Relaxed crystal structures

TlAgTe2 (I-42d), no spin, relaxed in r2SCAN+rVV10:
{"group": "I-42d", "cell": {"a": 6.504, "c": 13.066}, "sites": [["Ag", "4a", 0, 0, 0], ["Tl", "4b", 0, 0, 0.5], ["Te", "8d", 0.2344, 0.25, 0.125]]}

CsAuTe2 (P4/mbm), relaxed in r2SCAN+rVV10:
{"group": "P4/mbm", "cell": {"a": 8.644, "c": 4.03}, "sites": [["Cs", "2a", 0, 0, 0], ["Au", "2d", 0, 0.5, 0], ["Te", "4h", 0.1432, 0.6432, 0.5]]}

KAuTe2 (P4/mbm), no spin, relaxed in r2SCAN+rVV10:
{"group": "P4/mbm", "cell": {"a": 8.105, "c": 3.979}, "sites": [["K", "2a", 0, 0, 0], ["Au", "2d", 0, 0.5, 0], ["Te", "4h", 0.1553, 0.6553, 0.5]]}

TlAuTe2 (Cmcm), no spin, relaxed in r2SCAN+rVV10:
{"group": "Cmcm", "cell": {"a": 7.81, "b": 10.885, "c": 5.861}, "sites": [["Au", "4a", 0, 0, 0], ["Tl", "4c", 0, 0.3769, 0.25], ["Te", "8g", 0.2362, 0.1248, 0.25]]}
